Relaxed structures: P3121 GaAsO4(0001) on Pn-3m SiC2N4(111)

4 cells of GaAsO4(0001) on 1 of SiC2N4(111), with [1-210] along [10-1]; the film is strained by −4.7% and −4.7% in the plane and +4.2% along its normal. The learned potential PET-MAD placed the film on the substrate, for up to three pairs of terminations. DFT then relaxed up to 6 Å on each side of the interface, with the rest of the substrate held and the rest of the film rigid, and the same atoms of each slab alone.

The interface (20 As, 20 C, 20 Ga, 40 N, 80 O and 10 Si atoms), relaxed in r2SCAN+rVV10:
190
Lattice="9.3895 0 0 -4.6948 8.1316 0 0 0 50.4" pbc="T T F"
N 8.856 0.621 6.756
C 9.133 0.3 7.876
N -1.083 3.932 7.94
C 7.149 3.517 8.032
N 6.015 3.113 8.067
N 1.471 5.181 8.131
C 2.37 4.34 8.233
Si -0.162 5.287 8.158
N -0.875 6.764 8.158
N 3.305 3.603 8.283
C -0.585 7.964 8.277
N 4.302 0.99 8.38
Si 4.574 2.593 8.843
N -4.641 8.078 9.043
N 4.728 2.706 10.481
Si -4.692 8.13 10.667
N 0.006 1.569 11.338
N -3.329 7.33 11.308
N 3.333 7.343 11.314
C 0 2.711 11.698
C 4.695 2.711 11.698
C -2.347 6.776 11.698
C 2.347 6.776 11.698
N 0 3.844 12.099
N -1.366 6.21 12.099
N 1.366 6.21 12.099
Si 0 5.421 12.656
N 4.695 2.711 12.9
N 0 5.421 14.329
Si 4.695 2.711 14.573
N 3.329 1.922 15.131
N 6.061 1.922 15.131
N 4.695 4.288 15.131
C 2.347 1.355 15.531
C 7.042 1.355 15.531
C 0 5.421 15.531
C 4.695 5.421 15.531
N 1.366 0.789 15.932
N 8.024 0.789 15.932
N 4.695 6.554 15.932
Si 0 0 16.49
N 0 5.421 16.733
N 0 0 18.163
Si 0 5.421 18.406
N -1.366 4.632 18.964
N 1.366 4.632 18.964
N 0 6.998 18.964
C 0 0 19.365
C 4.695 0 19.365
C -2.347 4.066 19.365
C 2.347 4.066 19.365
N 4.694 1.143 19.724
N 3.335 3.512 19.762
N 6.071 3.508 19.799
Si 4.693 2.705 20.289
N 4.689 8.122 20.569
N 0.46 2.306 22.021
N 4.686 2.608 21.986
Si 0.352 0.621 22.103
C 0.395 3.396 22.54
N -2.862 8.12 22.598
C -1.804 7.569 22.724
N -0.716 7.052 22.817
C 4.377 3.059 23.049
N 0.333 4.508 22.993
N 8.499 0.146 23.139
N 1.987 6.692 23.204
C 2.888 7.49 23.167
Si 0.459 6.093 23.542
N 4.144 3.52 24.163
O 1.434 1.934 25.152
Ga 5.736 4.364 25.206
O -2.171 5.448 25.244
O 4.564 5.982 25.185
O 0.341 6.144 25.176
O 6.465 2.605 25.265
Ga 2.943 2.873 25.558
O 4.1 1.606 26.3
O 2.423 4.523 26.305
As -0.844 5.586 26.273
O 8.596 0.926 26.526
As 5.793 1.616 26.465
As 0.814 1.239 26.603
As 3.753 5.545 26.583
O 6.247 0.024 26.712
O -0.47 4.074 26.884
O -2.993 7.971 26.938
O 4.918 4.274 26.99
O -0.758 6.613 27.591
O 1.483 2.319 27.782
O 3.701 6.541 27.888
O 6.378 2.231 27.97
Ga 7.506 0.036 28.145
Ga -1.816 7.937 28.333
Ga 0.591 3.802 28.385
Ga 5.579 3.683 28.671
O 3.961 1.132 29.006
O -2.932 5.205 29.038
O 8.714 1.026 29.129
O 1.629 5.114 29.057
O 1.867 7.656 29.772
O -0.502 3.619 29.863
O 4.267 3.622 29.919
O -2.748 7.665 29.907
As -1.009 2.106 30.353
As 3.686 2.106 30.353
As -3.356 6.171 30.353
As 1.339 6.171 30.353
O 2.064 2.277 30.756
O 6.759 2.277 30.756
O -0.283 6.343 30.756
O 4.412 6.343 30.756
O -0.341 1.466 31.766
O 4.353 1.466 31.766
O -2.689 5.532 31.766
O 2.006 5.532 31.766
Ga 1.371 1.705 32.354
Ga 6.066 1.705 32.354
Ga -0.976 5.771 32.354
Ga 3.719 5.771 32.354
O 1.989 0.082 32.92
O 6.684 0.082 32.92
O -0.358 4.148 32.92
O 4.337 4.148 32.92
O 1.612 2.702 33.88
O 6.307 2.702 33.88
O -0.736 6.768 33.88
O 3.959 6.768 33.88
As 0.558 3.934 34.322
As 5.253 3.934 34.322
As -1.789 8 34.322
As 2.905 8 34.322
O 3.864 1.19 34.719
O 8.559 1.19 34.719
O 1.517 5.256 34.719
O 6.212 5.256 34.719
O -0.326 3.677 35.738
O 4.369 3.677 35.738
O -2.673 7.743 35.738
O 2.021 7.743 35.738
Ga -0.975 2.072 36.319
Ga 3.72 2.072 36.319
Ga -3.322 6.138 36.319
Ga 1.372 6.138 36.319
O 2.005 2.35 36.882
O 6.7 2.35 36.882
O -0.343 6.416 36.882
O 4.352 6.416 36.882
O -0.232 1.371 37.847
O 4.463 1.371 37.847
O -2.58 5.437 37.847
O 2.115 5.437 37.847
As 1.363 1.667 38.286
As 6.058 1.667 38.286
As -0.984 5.733 38.286
As 3.711 5.733 38.286
O -0.38 4.206 38.657
O 4.352 4.238 38.694
O 1.99 0.184 38.78
O 6.683 0.187 38.769
O 1.595 2.647 39.634
O 6.315 2.648 39.636
O 4.009 6.645 39.67
O -0.674 6.658 39.658
Ga 0.517 3.998 40.267
Ga 5.197 3.967 40.285
Ga -1.696 8.003 40.291
Ga 3.016 8.009 40.27
O 1.524 5.399 40.818
O 6.205 5.361 40.82
O -0.638 1.299 40.94
O 4.036 1.272 40.919
O 3.943 3.805 41.644
O -0.771 3.864 41.617
O -2.574 7.715 41.896
O 2.142 7.752 41.893
As -1.353 2.404 42.182
As 3.316 2.362 42.174
O 1.656 2.275 42.311
O 6.364 2.321 42.267
Ga 0.599 0.626 42.449
Ga 5.316 0.645 42.381
As -3.371 6.095 42.363
As 1.338 6.121 42.352
O -0.109 7.021 42.484
O 4.573 7.027 42.503
O -0.6 1.672 43.483
O 4.133 1.65 43.452
O -2.721 5.378 43.627
O 1.934 5.372 43.634

The slab of Pn-3m SiC2N4(111) alone (20 C, 40 N and 10 Si atoms), relaxed in r2SCAN+rVV10:
70
Lattice="9.3895 0 0 -4.6948 8.1316 0 0 0 30.24" pbc="T T F"
N 8.856 0.621 6.861
C 9.133 0.3 7.981
N -1.083 3.932 8.045
C 7.149 3.517 8.137
N 6.015 3.113 8.172
N 1.471 5.181 8.236
C 2.37 4.34 8.338
Si -0.162 5.287 8.263
N -0.875 6.764 8.263
N 3.305 3.603 8.388
C -0.585 7.964 8.382
N 4.302 0.99 8.485
Si 4.574 2.593 8.948
N -4.641 8.078 9.149
N 4.728 2.706 10.586
Si -4.692 8.13 10.772
N 0.006 1.569 11.443
N -3.329 7.33 11.413
N 3.333 7.343 11.419
C 0 2.711 11.803
C 4.695 2.711 11.803
C -2.347 6.776 11.803
C 2.347 6.776 11.803
N 0 3.844 12.204
N -1.366 6.21 12.204
N 1.366 6.21 12.204
Si 0 5.421 12.762
N 4.695 2.711 13.005
N 0 5.421 14.435
Si 4.695 2.711 14.678
N 3.329 1.922 15.236
N 6.061 1.922 15.236
N 4.695 4.288 15.236
C 2.347 1.355 15.636
C 7.042 1.355 15.636
C 0 5.421 15.636
C 4.695 5.421 15.636
N 1.366 0.789 16.037
N 8.024 0.789 16.037
N 4.695 6.554 16.037
Si 0 0 16.595
N 0 5.421 16.838
N 0 0 18.268
Si 0 5.421 18.511
N -1.366 4.632 19.069
N 1.366 4.632 19.069
N 0 6.998 19.069
C 0 0 19.47
C 4.695 0 19.47
C -2.347 4.066 19.47
C 2.347 4.066 19.47
N 6.052 3.439 19.715
N 3.324 3.458 19.806
N 4.678 1.094 19.968
Si 4.71 2.725 20.481
N 4.708 8.072 20.674
N 4.811 2.906 22.133
Si 9.219 0.289 22.277
N -0.543 1.938 22.47
C -0.64 3.118 22.459
C 5.088 4.107 22.515
N -0.807 4.328 22.469
Si -0.27 5.839 22.67
N 1.338 6.082 22.776
C 2.276 6.867 22.845
N 5.354 5.205 22.869
N -1.271 7.088 22.911
C -2.395 7.561 22.986
N 3.21 7.59 22.955
N 1.285 0.044 23.112

The strained slab of P3121 GaAsO4(0001) alone (20 As, 20 Ga and 80 O atoms), relaxed in r2SCAN+rVV10:
120
Lattice="9.3895 0 0 -4.6948 8.1316 0 0 0 32" pbc="T T F"
O 1.96 2.09 6.704
O 4.307 6.156 6.704
O 5.409 2.152 6.846
O -1.633 6.218 6.847
Ga 3.598 2.47 7.353
Ga -3.444 6.536 7.353
O -0.624 1.298 7.543
O 1.724 5.364 7.544
As 0.909 1.54 7.966
As 3.257 5.606 7.966
As 5.681 1.321 8.329
As -1.361 5.387 8.329
O 3.977 0.951 8.436
O 3.894 3.997 8.441
O 6.325 5.017 8.436
O -3.147 8.062 8.441
O -0.473 4.002 8.544
O 1.874 8.068 8.544
O 1.531 2.364 9.345
O 3.878 6.43 9.345
O 6.177 2.398 9.515
O -0.865 6.464 9.515
Ga 5.261 3.963 9.897
Ga -1.78 8.029 9.897
Ga 0.616 3.807 10.058
Ga 2.963 7.873 10.058
O 8.67 1.133 10.651
O 1.628 5.199 10.651
O 4.035 0.916 10.898
O 6.382 4.982 10.898
O 4.144 3.571 11.373
O -2.899 7.636 11.374
O -0.387 3.583 11.575
O 1.96 7.649 11.576
As -1.004 2.093 12.027
As 3.69 2.093 12.027
As -3.352 6.159 12.027
As 1.343 6.159 12.027
O 2.068 2.265 12.43
O 6.763 2.265 12.43
O -0.279 6.33 12.43
O 4.416 6.33 12.43
O -0.337 1.453 13.441
O 4.358 1.453 13.441
O -2.684 5.519 13.441
O 2.01 5.519 13.441
Ga 1.376 1.693 14.028
Ga 6.07 1.693 14.028
Ga -0.972 5.758 14.028
Ga 3.723 5.758 14.028
O 1.994 0.07 14.594
O 6.688 0.07 14.594
O -0.354 4.135 14.594
O 4.341 4.135 14.594
O 1.616 2.689 15.554
O 6.311 2.689 15.554
O -0.731 6.755 15.554
O 3.963 6.755 15.554
As 0.562 3.922 15.996
As 5.257 3.922 15.996
As -1.785 7.988 15.996
As 2.91 7.988 15.996
O 3.869 1.177 16.393
O 8.563 1.177 16.393
O 1.521 5.243 16.393
O 6.216 5.243 16.393
O -0.322 3.665 17.412
O 4.373 3.665 17.412
O -2.669 7.73 17.412
O 2.026 7.73 17.412
Ga -0.971 2.06 17.993
Ga 3.724 2.06 17.993
Ga -3.318 6.125 17.993
Ga 1.377 6.125 17.993
O 2.009 2.338 18.556
O 6.704 2.338 18.556
O -0.338 6.404 18.556
O 4.357 6.404 18.556
O -0.228 1.359 19.521
O 4.467 1.359 19.521
O -2.575 5.425 19.521
O 2.119 5.425 19.521
As 1.368 1.654 19.96
As 6.062 1.654 19.96
As -0.98 5.72 19.96
As 3.715 5.72 19.96
O -0.375 4.194 20.331
O 6.688 0.174 20.443
O 4.356 4.226 20.368
O 1.995 0.171 20.454
O 1.599 2.635 21.308
O 6.319 2.635 21.31
O -0.67 6.646 21.332
O 4.013 6.632 21.344
Ga 0.521 3.985 21.941
Ga 3.02 7.996 21.944
Ga 5.201 3.955 21.959
Ga -1.691 7.99 21.965
O 6.209 5.348 22.494
O 1.528 5.386 22.492
O -0.633 1.286 22.614
O 4.04 1.259 22.593
O 3.948 3.792 23.319
O -0.766 3.852 23.291
O -2.569 7.703 23.57
O 2.147 7.739 23.567
As 3.32 2.349 23.848
O 6.369 2.308 23.942
As -1.349 2.392 23.856
O 1.66 2.263 23.985
As -3.367 6.082 24.037
As 1.343 6.109 24.026
Ga 0.604 0.613 24.123
Ga 5.32 0.632 24.055
O -0.105 7.008 24.159
O 4.577 7.014 24.177
O 4.138 1.638 25.126
O -0.596 1.659 25.157
O -2.717 5.365 25.301
O 1.938 5.359 25.308
